Relaxed point defects in InScO6Sr4Se2Cu2 (P21/m)

Each is one defect in a periodic cell, named by the atoms that it adds and removes. Nearby atoms may have rearranged, and its site needn't be the most stable one. Unless it was free, the lattice is the bulk crystal's, which may come from another functional.

Se in place of one Sr atom (Cu16In8O48Sc8Se17Sr31, charge -2), loosely relaxed in r2SCAN:
128
Lattice="-11.6433 0 -0.0062 -5.8217 11.5784 -0.0031 0.0192 0 -15.7308" pbc="T T T"
Cu -1.439 2.896 -15.727
Se -11.672 7.226 -14.363
Se -11.623 1.431 -14.306
Se -5.853 1.414 -14.313
Se -8.722 4.306 -14.322
Se -2.924 4.324 -14.312
Se -5.808 7.226 -14.31
Se -8.713 10.129 -14.327
Se -14.575 10.152 -14.284
Sr -2.916 1.43 -12.781
Sr -11.65 4.313 -12.825
Sr -5.842 4.308 -12.798
Sr -14.545 7.241 -12.819
Sr -8.719 7.214 -12.834
Sr -11.652 10.14 -12.814
Sr -5.819 10.151 -12.787
Sr -8.738 1.434 -12.559
O -4.359 2.895 -11.374
O -1.49 2.901 -11.37
O -10.162 5.768 -11.427
O -15.977 8.686 -11.398
O -10.158 8.702 -11.39
O -10.229 2.97 -11.303
O -4.339 5.749 -11.316
O -7.315 5.773 -11.253
O -13.12 8.681 -11.299
O -7.288 8.703 -11.277
O -10.185 11.551 -11.259
O -7.257 2.97 -11.244
O -13.125 5.755 -11.203
O -16.058 11.477 -11.197
O -13.059 11.47 -11.234
O -7.294 11.561 -11.203
Sc -2.919 4.294 -10.951
In -11.628 7.216 -11.005
In -5.817 7.214 -10.99
Sc -8.735 10.131 -10.931
In -5.872 1.437 -10.815
In -11.614 1.459 -10.799
Sc -8.761 4.332 -10.833
Sc -14.556 10.11 -10.828
Sr -11.539 9.979 -9.254
Sr -2.907 1.475 -9.219
Sr -5.71 4.235 -9.192
Sr -11.606 4.298 -9.212
Sr -14.639 7.172 -9.24
Sr -8.815 7.261 -9.234
Sr -5.728 9.941 -9.235
O -3.058 4.314 -8.959
O -8.901 9.975 -8.971
O -9.001 4.755 -8.937
O -11.461 7.403 -8.918
O -5.657 7.368 -8.897
O -14.755 9.646 -8.922
O -5.343 1.732 -8.838
O -12.102 1.826 -8.83
Se -8.719 0.984 -7.925
O -11.872 4.653 -6.887
O -5.963 4.693 -6.876
O -11.631 10.108 -6.871
O -6.097 10.227 -6.901
O -2.874 1.166 -6.777
O -14.374 7.091 -6.779
O -8.595 7.28 -6.774
O -7.976 2.223 -6.742
Sr -5.686 1.244 -6.598
Sr -11.785 1.29 -6.606
Sr -2.811 4.419 -6.56
Sr -8.653 4.559 -6.615
Sr -11.661 7.204 -6.564
Sr -14.395 9.866 -6.559
Sr -8.68 10.097 -6.591
Sr -5.886 7.198 -6.54
Sc -8.651 1.52 -4.933
Sc -2.9 1.405 -4.83
In -5.847 4.322 -4.827
In -11.634 4.352 -4.84
Sc -14.531 7.181 -4.797
Sc -8.702 7.265 -4.791
In -11.609 10.111 -4.766
In -5.801 10.142 -4.826
O -10.145 2.881 -4.651
O -10.123 0.048 -4.577
O -7.282 0.037 -4.59
O -4.349 2.858 -4.613
O -1.468 2.865 -4.562
O -15.959 8.663 -4.612
O -10.156 5.825 -4.518
O -4.339 5.782 -4.463
O -13.103 8.647 -4.476
O -4.333 0.003 -4.4
O -1.447 0.021 -4.373
O -7.296 5.822 -4.398
O -10.137 8.662 -4.433
O -7.257 8.667 -4.413
O -13.117 5.785 -4.337
O -7.29 2.887 -4.24
Sr -11.595 1.461 -3.009
Sr -14.55 10.174 -3.013
Sr -5.81 1.444 -2.931
Sr -2.921 4.307 -2.947
Sr -8.737 4.364 -2.931
Sr -11.626 7.224 -2.918
Sr -5.802 7.227 -2.934
Sr -8.698 10.137 -2.903
Se -8.732 1.455 -1.532
Se -2.894 1.462 -1.48
Se -11.635 4.321 -1.488
Se -5.799 4.337 -1.461
Se -14.552 7.259 -1.495
Se -11.657 10.148 -1.483
Se -5.773 10.152 -1.487
Se -8.717 7.248 -1.449
Cu -7.372 0.004 -0.01
Cu -4.361 0.006 -0.005
Cu -1.444 0.005 -0.01
Cu -10.141 0.074 -0.017
Cu -4.406 2.82 -0.004
Cu -10.195 2.863 -0.015
Cu -7.287 2.886 -0.014
Cu -13.165 5.737 -0.043
Cu -10.179 5.787 -0.007
Cu -7.282 5.778 -0.011
Cu -4.357 5.793 -0.016
Cu -16.002 8.685 -0.02
Cu -10.208 8.683 -0.011
Cu -7.204 8.717 -0.014
Cu -13.144 8.761 -0.013

Se in place of one Sr atom (Cu16In8O48Sc8Se17Sr31, charge -4), loosely relaxed in r2SCAN:
128
Lattice="-11.6433 0 -0.0062 -5.8217 11.5784 -0.0031 0.0192 0 -15.7308" pbc="T T T"
Cu -4.241 0.017 -15.727
Cu -4.213 2.812 -15.727
Cu -7.182 5.779 -15.732
Cu -13.16 8.707 -15.735
Cu -10.107 8.692 -15.724
Se -5.806 1.439 -14.376
Se -11.63 1.445 -14.316
Se -8.734 4.366 -14.34
Se -2.87 4.355 -14.311
Se -11.647 7.247 -14.318
Se -5.796 7.278 -14.293
Se -14.561 10.141 -14.293
Se -8.661 10.163 -14.266
Sr -5.804 4.318 -12.862
Sr -11.656 4.315 -12.81
Sr -8.704 7.247 -12.828
Sr -14.535 7.26 -12.817
Sr -11.622 10.178 -12.84
Sr -5.81 10.171 -12.756
Sr -2.846 1.454 -12.744
Sr -8.799 1.449 -12.589
O -4.342 2.906 -11.397
O -1.471 2.902 -11.396
O -10.246 3.033 -11.359
O -7.249 2.988 -11.358
O -10.142 5.815 -11.397
O -7.285 5.785 -11.365
O -4.319 5.756 -11.434
O -13.096 8.719 -11.39
O -10.143 8.735 -11.412
O -16.047 11.46 -11.412
O -4.326 0.003 -11.272
O -15.965 8.683 -11.324
O -13.036 11.493 -11.29
O -7.276 8.717 -11.188
O -13.104 5.773 -11.148
In -5.797 7.198 -10.994
In -11.62 7.263 -11.024
O -1.421 0.001 -10.881
In -5.876 1.466 -10.875
Sc -8.727 4.344 -10.905
Sc -2.914 4.308 -10.919
Sc -8.739 10.141 -10.848
Sc -14.537 10.161 -10.846
In -11.564 1.538 -10.483
Sr -3.035 1.419 -9.216
Sr -5.774 4.282 -9.21
Sr -11.476 4.454 -9.204
Sr -14.624 7.156 -9.212
Sr -8.794 7.254 -9.198
Sr -5.661 9.949 -9.245
Sr -11.62 9.97 -9.227
O -3.291 4.497 -8.987
O -8.811 4.774 -8.995
O -5.464 1.777 -8.873
O -5.656 7.27 -8.887
O -11.44 7.405 -8.917
O -14.503 9.614 -8.942
O -9.058 9.96 -8.924
Se -9.695 1.241 -8.653
O -12.619 2.414 -8.637
O -14.24 6.83 -6.854
O -6.185 10.258 -6.941
O -11.783 10.378 -6.856
Sr -8.695 3.795 -6.837
O -6.148 4.392 -6.845
O -11.619 4.724 -6.837
O -8.56 7.396 -6.792
Sr -14.396 10.676 -6.797
O -2.977 1.131 -6.74
Sr -11.932 1.331 -6.653
Sr -2.55 4.273 -6.734
Sr -5.631 1.404 -6.577
Sr -8.716 10.073 -6.557
Sr -5.981 7.021 -6.538
Sr -11.665 7.196 -6.538
O -7.974 1.472 -6.372
Sc -14.524 7.162 -4.951
In -5.799 10.096 -4.894
Sc -2.909 1.375 -4.794
In -5.842 4.284 -4.782
In -11.557 4.364 -4.786
Sc -8.714 7.218 -4.84
In -11.664 10.144 -4.767
O -13.057 2.84 -4.657
Sc -8.56 1.448 -4.564
O -4.372 8.571 -4.647
O -15.918 11.55 -4.582
O -4.316 2.836 -4.532
O -10.078 2.891 -4.526
O -4.344 5.763 -4.505
O -13.101 8.601 -4.515
O -10.164 8.674 -4.548
O -7.264 5.835 -4.392
O -7.285 8.654 -4.403
O -7.256 11.573 -4.38
O -13.102 5.776 -4.346
O -10.161 5.87 -4.341
O -10.143 11.557 -4.34
O -13.063 11.53 -4.068
O -7.209 2.896 -4.032
Sr -11.586 1.423 -3.029
Sr -2.905 4.324 -3.01
Sr -5.787 7.216 -2.965
Sr -14.586 10.017 -2.999
Sr -8.71 4.404 -2.892
Sr -11.648 7.251 -2.926
Sr -8.7 10.088 -2.927
Sr -5.731 1.414 -2.783
Se -8.778 1.426 -1.463
Se -2.817 1.431 -1.504
Se -11.643 4.309 -1.507
Se -14.553 7.213 -1.468
Se -5.785 10.104 -1.5
Se -5.752 4.326 -1.397
Se -8.705 7.236 -1.414
Se -11.608 10.089 -1.38
Cu -7.368 -0.001 -0.005
Cu -13.079 2.901 -0.008
Cu -10.196 2.889 -0.008
Cu -7.366 2.89 -0.004
Cu -13.061 5.752 -0.031
Cu -10.259 5.793 -0.01
Cu -4.362 5.793 -0.001
Cu -15.996 8.687 -0.012
Cu -7.254 8.722 -0.011
Cu -7.202 11.548 -0.011
Cu -16.035 11.574 -0.011

Se in place of one Cu atom (Cu15In8O48Sc8Se17Sr32, charge +1), loosely relaxed in r2SCAN:
128
Lattice="-11.6433 0 -0.0062 -5.8217 11.5784 -0.0031 0.0192 0 -15.7308" pbc="T T T"
Cu -1.575 0.089 -15.664
Cu -7.065 3.049 -15.651
Cu -4.373 2.958 -15.725
Cu -1.479 2.968 -15.727
Cu -10.339 3.053 -15.671
Cu -10.118 5.711 -15.733
Cu -7.268 5.787 -15.732
Cu -7.404 8.54 -15.656
Cu -10.203 8.621 -15.733
Cu -4.388 8.68 -15.709
Cu -12.928 11.416 -15.627
Se -5.816 1.426 -14.282
Se -11.734 1.529 -14.278
Se -2.935 4.363 -14.259
Se -5.81 7.228 -14.272
Se -8.761 10.1 -14.271
Se -8.676 4.356 -14.246
Se -11.576 7.131 -14.243
Se -14.322 9.882 -14.196
Sr -8.737 1.443 -12.846
Sr -2.891 1.461 -12.792
Sr -11.66 4.324 -12.775
Sr -5.809 4.361 -12.763
Sr -8.71 7.218 -12.76
Sr -11.573 10.084 -12.751
Sr -5.819 10.142 -12.832
Sr -14.517 7.154 -12.745
O -10.153 2.904 -11.351
O -15.958 8.701 -11.383
O -15.968 11.546 -11.405
O -4.342 2.913 -11.329
O -10.157 5.748 -11.292
O -4.345 5.764 -11.256
O -10.137 8.689 -11.264
O -10.15 11.552 -11.302
O -7.293 2.907 -11.244
O -7.281 8.712 -11.227
O -13.102 11.542 -11.242
O -7.281 11.554 -11.236
O -1.479 2.91 -11.118
O -13.121 5.755 -11.128
O -7.287 5.777 -11.105
O -13.096 8.688 -11.133
In -11.621 1.437 -10.981
In -5.816 1.441 -10.969
Sc -8.735 4.323 -10.899
In -11.62 7.215 -10.892
In -5.8 7.262 -10.913
Sc -14.556 10.13 -10.923
Sc -8.711 10.139 -10.903
Sc -2.928 4.322 -10.843
Sr -8.831 1.446 -9.21
Sr -3.004 1.442 -9.2
Sr -11.539 4.307 -9.222
Sr -5.758 4.277 -9.222
Sr -14.656 7.253 -9.217
Sr -8.811 7.263 -9.214
Sr -11.537 10.155 -9.237
Sr -5.728 10.161 -9.201
O -14.768 10.176 -8.955
O -11.375 1.401 -8.897
O -5.613 1.482 -8.878
O -8.927 4.232 -8.929
O -3.163 4.28 -8.89
O -8.884 10.168 -8.931
O -11.351 7.207 -8.824
O -5.549 7.403 -8.846
O -11.885 4.248 -6.888
O -6.104 4.378 -6.897
O -14.345 7.207 -6.856
O -11.912 10.247 -6.915
O -6.025 10.285 -6.854
O -8.592 1.404 -6.79
O -2.686 1.415 -6.798
O -8.477 7.277 -6.845
Sr -11.715 1.454 -6.561
Sr -8.645 4.339 -6.551
Sr -14.466 10.181 -6.589
Sr -5.922 1.433 -6.535
Sr -2.806 4.318 -6.533
Sr -11.728 7.227 -6.517
Sr -5.893 7.224 -6.534
Sr -8.59 10.182 -6.55
Sc -14.545 7.231 -4.903
Sc -8.709 7.271 -4.892
Sc -8.736 1.46 -4.817
Sc -2.891 1.456 -4.827
In -11.656 4.338 -4.811
In -5.837 4.353 -4.825
In -11.644 10.156 -4.848
In -5.823 10.169 -4.78
O -4.349 2.888 -4.581
O -10.169 5.832 -4.635
O -4.352 5.821 -4.572
O -15.987 8.672 -4.604
O -10.166 8.685 -4.599
O -4.345 0.035 -4.544
O -10.167 2.891 -4.497
O -13.124 5.817 -4.454
O -13.093 8.647 -4.515
O -10.163 0.038 -4.411
O -7.292 0.045 -4.4
O -7.313 2.893 -4.429
O -1.487 2.885 -4.388
O -7.298 5.844 -4.439
O -7.293 8.692 -4.427
O -1.48 0.038 -4.338
Sr -14.51 10.069 -3.068
Sr -5.812 1.476 -2.955
Sr -8.753 4.425 -2.996
Sr -2.93 4.368 -2.951
Sr -11.645 7.246 -2.988
Sr -5.822 7.252 -2.973
Sr -8.782 10.145 -2.96
Sr -11.665 1.486 -2.899
Se -2.973 1.494 -1.451
Se -11.689 4.429 -1.487
Se -5.806 4.4 -1.494
Se -8.768 7.233 -1.473
Se -14.584 7.281 -1.467
Se -11.638 10.111 -1.482
Se -8.685 1.791 -1.37
Se -6.026 10.069 -1.318
Se -15.419 11.242 -0.446
Cu -13.183 5.792 -0.008
Cu -4.351 5.813 -0.004
Cu -12.901 8.476 -0.019
Cu -10.168 11.574 -0.005

Se in place of one Sc atom (Cu16In8O48Sc7Se17Sr32, charge +1), loosely relaxed in r2SCAN:
128
Lattice="-11.6433 0 -0.0062 -5.8217 11.5784 -0.0031 0.0192 0 -15.7308" pbc="T T T"
Cu -10.173 0.017 -15.728
Cu -4.349 5.789 -15.728
Cu -10.181 8.669 -15.727
Cu -4.35 8.68 -15.729
Cu -10.177 11.576 -15.732
Se -11.638 1.458 -14.265
Se -5.822 1.464 -14.258
Se -8.7 4.34 -14.307
Se -2.89 4.337 -14.261
Se -11.643 7.228 -14.264
Se -5.825 7.224 -14.26
Se -14.527 10.134 -14.29
Se -8.707 10.127 -14.289
Sr -2.905 1.431 -12.818
Sr -8.721 1.462 -12.826
Sr -11.625 4.337 -12.837
Sr -5.814 4.339 -12.809
Sr -8.72 7.225 -12.834
Sr -14.548 7.253 -12.826
Sr -11.636 10.134 -12.828
Sr -5.811 10.131 -12.83
O -10.151 0.021 -11.372
O -10.15 8.661 -11.355
O -10.148 11.526 -11.351
O -7.304 0.029 -11.263
O -4.366 2.92 -11.289
O -4.368 5.764 -11.314
O -15.968 8.736 -11.34
O -7.303 8.66 -11.267
O -1.454 2.92 -11.207
O -10.13 2.954 -11.174
O -10.127 5.724 -11.213
O -13.097 5.764 -11.231
O -13.121 8.727 -11.177
O -7.302 11.537 -11.191
In -11.649 7.256 -10.953
In -11.65 1.426 -10.948
In -5.783 1.413 -10.895
O -7.302 2.935 -10.873
Se -8.732 4.344 -10.939
Sc -2.915 4.344 -10.921
O -7.314 5.757 -10.912
In -5.783 7.274 -10.914
Sc -8.735 10.102 -10.927
Sc -14.557 10.162 -10.924
Sr -11.642 4.369 -9.258
Sr -8.852 1.401 -9.222
Sr -2.954 1.396 -9.192
O -8.924 4.368 -9.175
Sr -5.717 4.38 -9.249
Sr -14.605 7.252 -9.198
Sr -8.843 7.273 -9.227
Sr -5.727 10.133 -9.189
Sr -11.543 10.158 -9.192
O -11.446 1.377 -8.871
O -3.026 4.379 -8.942
O -11.435 7.196 -8.876
O -8.906 10.052 -8.946
O -14.74 10.239 -8.947
O -5.485 1.229 -8.835
O -5.499 7.352 -8.845
O -11.81 4.304 -6.902
O -6.114 4.313 -6.921
O -11.887 10.055 -6.87
O -6.067 10.132 -6.864
O -2.677 1.386 -6.806
O -8.546 1.609 -6.838
O -8.539 7.108 -6.839
O -14.325 7.33 -6.814
Sr -8.639 4.336 -6.565
Sr -11.707 1.44 -6.521
Sr -5.906 1.446 -6.516
Sr -2.77 4.33 -6.519
Sr -11.708 7.272 -6.523
Sr -5.904 7.27 -6.512
Sr -14.444 10.083 -6.53
Sr -8.621 10.156 -6.523
Sc -8.717 1.472 -4.861
Sc -8.717 7.215 -4.861
Sc -2.887 1.438 -4.832
In -11.63 4.339 -4.809
In -5.827 4.343 -4.833
Sc -14.531 7.246 -4.84
In -11.647 10.124 -4.786
In -5.824 10.135 -4.779
O -10.158 0.03 -4.594
O -4.339 0.014 -4.551
O -4.337 2.875 -4.595
O -4.335 5.807 -4.608
O -10.157 8.652 -4.577
O -7.297 0.034 -4.47
O -10.156 2.88 -4.506
O -13.115 5.805 -4.457
O -10.157 5.802 -4.528
O -15.98 8.668 -4.537
O -7.298 8.65 -4.452
O -1.475 0.018 -4.378
O -7.292 2.882 -4.411
O -1.473 2.877 -4.435
O -7.293 5.803 -4.421
O -13.117 8.663 -4.374
Sr -11.633 1.454 -2.933
Sr -5.82 1.452 -2.944
Sr -8.729 4.343 -2.923
Sr -2.917 4.341 -2.946
Sr -11.633 7.224 -2.934
Sr -5.82 7.228 -2.944
Sr -14.556 10.146 -2.938
Sr -8.736 10.116 -2.933
Se -8.738 1.443 -1.447
Se -2.924 1.443 -1.441
Se -11.64 4.342 -1.44
Se -5.802 4.344 -1.449
Se -14.566 7.234 -1.45
Se -8.743 7.243 -1.446
Se -11.633 10.131 -1.447
Se -5.808 10.126 -1.442
Cu -7.266 0.01 -0.005
Cu -10.187 2.89 -0.012
Cu -7.264 2.896 -0.015
Cu -4.367 2.888 -0.001
Cu -1.464 2.888 -0.01
Cu -13.108 5.787 -0.015
Cu -10.191 5.795 -0.007
Cu -7.268 5.795 -0.013
Cu -13.103 8.683 -0.009
Cu -7.277 8.678 -0.005
Cu -7.274 11.575 -0.008

Se in place of one Sc atom (Cu16In8O48Sc7Se17Sr32, charge -1), loosely relaxed in r2SCAN:
128
Lattice="-11.6433 0 -0.0062 -5.8217 11.5784 -0.0031 0.0192 0 -15.7308" pbc="T T T"
Cu -10.161 0.001 -15.731
Cu -4.366 2.894 -15.724
Cu -15.981 8.699 -15.735
Cu -13.084 8.683 -15.736
Cu -10.166 8.682 -15.734
Se -8.705 4.323 -14.661
Se -11.636 1.427 -14.299
Se -5.792 1.427 -14.291
Se -2.892 4.335 -14.305
Se -11.625 7.241 -14.299
Se -5.819 7.227 -14.285
Se -14.523 10.142 -14.296
Se -8.693 10.096 -14.279
Sr -11.597 4.336 -12.858
Sr -2.875 1.423 -12.814
Sr -8.677 1.455 -12.802
Sr -5.88 4.33 -12.804
Sr -14.525 7.25 -12.827
Sr -8.681 7.203 -12.779
Sr -11.61 10.109 -12.817
Sr -5.792 10.138 -12.808
O -10.132 2.906 -11.424
O -4.339 2.916 -11.362
O -10.139 5.76 -11.371
O -4.346 5.754 -11.379
O -15.937 8.732 -11.387
O -10.112 11.518 -11.38
O -1.452 2.908 -11.28
O -13.097 5.767 -11.289
O -10.14 8.674 -11.293
O -7.235 8.706 -11.251
O -13.047 11.533 -11.261
O -15.963 11.574 -11.304
Se -8.689 4.334 -11.249
O -13.093 8.71 -11.223
O -7.27 11.543 -11.192
O -7.235 2.881 -11.075
Sc -2.896 4.341 -10.956
O -7.23 5.772 -10.958
In -11.625 1.443 -10.941
In -5.748 1.397 -10.933
In -11.633 7.232 -10.948
In -5.747 7.265 -10.92
Sc -8.703 10.092 -10.861
Sc -14.524 10.161 -10.876
Sr -5.668 4.305 -9.254
Sr -2.929 1.404 -9.184
Sr -14.554 7.277 -9.182
Sr -5.664 10.04 -9.216
Sr -11.51 10.155 -9.223
Sr -8.911 2.048 -9.123
Sr -11.663 4.35 -9.114
Sr -8.915 6.666 -9.114
O -3.07 4.361 -8.982
O -5.47 1.428 -8.862
O -11.479 1.636 -8.865
O -11.516 7.11 -8.862
O -5.439 7.345 -8.855
O -14.726 9.911 -8.929
O -8.934 10.344 -8.917
O -9.371 4.364 -8.374
O -5.967 4.29 -6.869
O -6.055 10.029 -6.898
O -11.876 10.106 -6.901
O -8.483 1.411 -6.789
O -2.707 1.567 -6.792
O -12.129 4.292 -6.782
O -14.335 7.187 -6.789
O -8.487 7.323 -6.784
Sr -2.927 4.335 -6.554
Sr -8.611 10.038 -6.571
Sr -14.427 10.191 -6.576
Sr -5.881 1.473 -6.537
Sr -11.763 1.606 -6.515
Sr -11.755 7.185 -6.505
Sr -5.874 7.292 -6.536
Sr -8.631 4.341 -6.243
Sc -8.714 1.434 -4.821
Sc -2.898 1.455 -4.832
In -5.816 4.346 -4.761
Sc -14.541 7.24 -4.83
Sc -8.711 7.256 -4.814
In -11.641 10.132 -4.824
In -5.82 10.144 -4.825
In -11.7 4.351 -4.737
O -10.163 0.02 -4.559
O -4.343 0.023 -4.556
O -10.18 5.816 -4.57
O -10.174 2.883 -4.548
O -4.347 2.87 -4.514
O -4.35 5.824 -4.534
O -15.983 8.674 -4.544
O -10.159 8.674 -4.548
O -7.287 0.017 -4.417
O -1.473 0.023 -4.445
O -7.304 2.879 -4.382
O -7.306 5.807 -4.388
O -13.113 8.669 -4.427
O -7.285 8.673 -4.4
O -1.488 2.851 -4.317
O -13.132 5.842 -4.332
Sr -14.559 10.123 -2.95
Sr -8.734 10.149 -2.95
Sr -11.649 1.424 -2.933
Sr -5.809 1.434 -2.938
Sr -2.925 4.344 -2.909
Sr -11.648 7.265 -2.927
Sr -5.809 7.256 -2.936
Sr -8.737 4.339 -2.833
Se -8.746 1.388 -1.521
Se -11.676 4.345 -1.501
Se -5.78 4.338 -1.502
Se -8.746 7.293 -1.526
Se -11.636 10.133 -1.456
Se -2.927 1.435 -1.44
Se -14.574 7.251 -1.444
Se -5.817 10.129 -1.45
Cu -10.273 2.791 -0.099
Cu -7.183 2.763 -0.105
Cu -10.254 5.885 -0.104
Cu -7.212 5.884 -0.107
Cu -7.28 -0.001 -0.006
Cu -13.092 2.897 -0.007
Cu -13.1 5.793 -0.009
Cu -4.39 5.778 -0.001
Cu -7.281 8.677 -0.006
Cu -10.142 11.525 -0.004
Cu -7.295 11.567 -0.003

Se in place of one Sc atom (Cu16In8O48Sc7Se17Sr32, charge -3), loosely relaxed in r2SCAN:
128
Lattice="-11.6433 0 -0.0062 -5.8217 11.5784 -0.0031 0.0192 0 -15.7308" pbc="T T T"
Se -8.718 4.307 -14.511
Se -5.756 7.251 -14.531
Se -11.625 1.346 -14.367
Se -5.81 1.426 -14.357
Se -2.847 4.32 -14.354
Se -8.707 10.072 -14.355
Se -11.638 7.216 -14.293
Se -14.525 10.121 -14.301
Sr -5.727 4.357 -12.856
Sr -8.72 1.421 -12.778
Sr -2.879 1.397 -12.845
Sr -11.458 4.298 -12.757
Sr -14.586 7.208 -12.755
Sr -8.673 7.265 -12.767
Sr -11.654 10.13 -12.828
Sr -5.842 10.006 -12.712
O -10.188 2.736 -11.466
O -1.426 2.859 -11.466
O -7.157 2.925 -11.361
O -4.277 2.878 -11.382
O -10.205 8.744 -11.364
O -10.185 11.549 -11.437
O -15.947 8.67 -11.335
O -13.117 8.685 -11.325
O -16.043 11.436 -11.27
O -1.549 0 -11.166
O -12.973 5.697 -11.227
O -4.139 5.685 -11.171
O -10.016 5.876 -11.215
O -13.094 11.554 -11.202
Se -8.354 4.494 -11.068
In -11.65 1.382 -10.954
In -5.982 7.006 -11.043
In -11.62 7.251 -10.951
O -7.338 8.83 -10.996
In -5.761 1.419 -10.915
Sc -2.791 4.251 -10.95
Sc -14.558 10.11 -10.883
Sc -8.809 10.136 -10.797
O -7.337 5.365 -9.885
Sr -14.66 7.259 -9.262
Sr -5.686 9.821 -9.278
Sr -2.909 1.41 -9.177
Sr -8.99 2.216 -9.21
Sr -11.669 10.039 -9.206
Sr -5.389 4.215 -9.142
Sr -11.732 4.306 -9.131
O -2.864 4.076 -8.95
Sr -9.03 6.872 -9.016
O -11.569 1.721 -8.876
O -5.495 1.676 -8.858
O -5.432 7.379 -8.887
O -14.61 9.825 -8.924
O -9.137 10.35 -8.861
O -11.588 7.43 -8.84
O -9.546 4.425 -8.318
O -6.072 10.322 -6.927
O -11.931 10.417 -6.896
O -8.506 1.421 -6.832
O -2.722 1.378 -6.767
O -12.171 4.546 -6.791
O -5.827 4.473 -6.796
O -14.473 6.972 -6.789
O -8.398 7.308 -6.756
Sr -11.748 1.381 -6.564
Sr -5.879 1.399 -6.556
Sr -5.81 7.11 -6.593
Sr -8.633 10.153 -6.569
Sr -14.468 10.292 -6.609
Sr -2.908 4.332 -6.522
Sr -11.854 7.057 -6.519
Sr -8.559 4.403 -6.308
Sc -8.712 1.464 -4.86
In -11.653 10.149 -4.851
Sc -2.894 1.441 -4.808
In -11.675 4.349 -4.79
Sc -14.566 7.216 -4.835
Sc -8.694 7.283 -4.821
In -5.831 10.133 -4.848
In -5.788 4.352 -4.693
O -10.162 0.036 -4.62
O -10.151 2.908 -4.568
O -10.156 5.821 -4.594
O -15.987 8.677 -4.621
O -13.117 8.664 -4.575
O -10.166 8.694 -4.599
O -4.347 0.023 -4.505
O -4.322 2.867 -4.5
O -7.304 0.035 -4.395
O -1.471 0.025 -4.4
O -7.285 2.884 -4.442
O -1.469 2.858 -4.397
O -7.297 5.821 -4.365
O -4.335 5.823 -4.374
O -7.287 8.694 -4.379
O -13.119 5.839 -4.322
Sr -11.629 1.451 -2.963
Sr -11.635 7.271 -2.975
Sr -14.555 10.133 -3.007
Sr -5.813 1.439 -2.937
Sr -2.886 4.344 -2.893
Sr -8.743 4.36 -2.883
Sr -5.811 7.268 -2.907
Sr -8.743 10.158 -2.942
Se -8.75 1.427 -1.564
Se -5.772 10.176 -1.582
Se -2.902 1.446 -1.472
Se -5.802 4.339 -1.516
Se -11.632 4.36 -1.52
Se -14.495 7.283 -1.54
Se -8.78 7.298 -1.548
Se -11.663 10.148 -1.492
Cu -10.244 2.813 -0.086
Cu -7.235 2.823 -0.091
Cu -4.26 5.781 -0.088
Cu -7.331 5.863 -0.09
Cu -15.966 8.741 -0.1
Cu -7.229 8.762 -0.1
Cu -7.276 11.504 -0.068
Cu -7.37 0.011 -0.021
Cu -4.341 0 -0.011
Cu -13.001 2.886 -0.014
Cu -4.367 2.899 -0.015
Cu -13.093 5.807 -0.016
Cu -10.21 5.877 -0.042
Cu -13.103 8.684 -0.007
Cu -10.279 8.68 -0.016
Cu -15.963 11.527 -0.035
